Relaxed structures: MoTeSe on Mo0.5W0.5S2

In the stack, the two sheets are strained by up to about 3% to share a cell.

The stack (Mo21S32Se13Te13W8), relaxed in r2SCAN+rVV10:
87
Lattice="12.5228 0 0 6.2614 10.8456 0 0 0 24.0366" pbc="T T F"
S 3.131 1.809 6.987
S 6.261 1.809 6.988
S 9.392 1.808 6.987
S 12.523 1.808 6.986
S 4.697 4.518 6.985
S 7.827 4.517 6.985
S 10.957 4.517 6.983
S 14.089 4.518 6.982
S 6.262 7.232 6.988
S 9.391 7.231 6.986
S 12.522 7.232 6.985
S 15.654 7.232 6.985
S 7.826 9.94 6.986
S 10.957 9.941 6.984
S 14.087 9.941 6.984
S 17.219 9.941 6.985
W 4.697 2.718 8.562
W 7.827 2.716 8.562
W 10.959 2.715 8.56
W 14.089 2.718 8.559
Mo 3.132 5.42 8.558
Mo 6.262 5.418 8.561
Mo 9.393 5.416 8.559
Mo 12.523 5.417 8.555
W 7.827 8.139 8.562
W 10.956 8.139 8.558
W 14.087 8.141 8.558
W 17.219 8.141 8.561
Mo 6.262 10.84 8.562
Mo 9.391 10.841 8.561
Mo 12.521 10.841 8.561
Mo 15.653 10.84 8.561
S 3.132 1.812 10.137
S 6.261 1.81 10.139
S 9.393 1.807 10.137
S 12.526 1.811 10.134
S 4.698 4.52 10.137
S 7.828 4.515 10.139
S 10.962 4.515 10.13
S 14.089 4.521 10.129
S 6.261 7.231 10.138
S 9.393 7.228 10.132
S 12.52 7.23 10.125
S 15.65 7.236 10.131
S 7.828 9.939 10.139
S 10.954 9.938 10.137
S 14.084 9.94 10.136
S 17.216 9.941 10.139
Se 2.236 0.725 13.591
Se 11.383 1.56 13.593
Se 8.014 2.396 13.59
Se 4.646 3.226 13.591
Se 13.794 4.06 13.598
Se 10.42 4.9 13.597
Se 7.052 5.732 13.59
Se 16.208 6.562 13.596
Se 12.836 7.402 13.601
Se 9.462 8.239 13.594
Se 6.091 9.069 13.59
Se 15.244 9.903 13.592
Se 11.872 10.741 13.592
Mo 0.31 0.17 15.184
Mo 9.46 1.005 15.185
Mo 6.09 1.839 15.186
Mo 2.719 2.671 15.185
Mo 11.868 3.507 15.186
Mo 8.496 4.342 15.186
Mo 5.127 5.174 15.185
Mo 14.278 6.009 15.186
Mo 10.906 6.845 15.186
Mo 7.534 7.679 15.184
Mo 16.687 8.513 15.184
Mo 13.316 9.349 15.186
Mo 9.944 10.182 15.185
Te 2.236 0.726 17.018
Te 11.388 1.56 17.019
Te 8.016 2.395 17.019
Te 4.645 3.229 17.019
Te 13.796 4.063 17.019
Te 10.425 4.898 17.019
Te 7.053 5.732 17.019
Te 16.204 6.566 17.019
Te 12.833 7.4 17.019
Te 9.461 8.235 17.019
Te 6.09 9.069 17.018
Te 15.241 9.903 17.018
Te 11.87 10.737 17.019
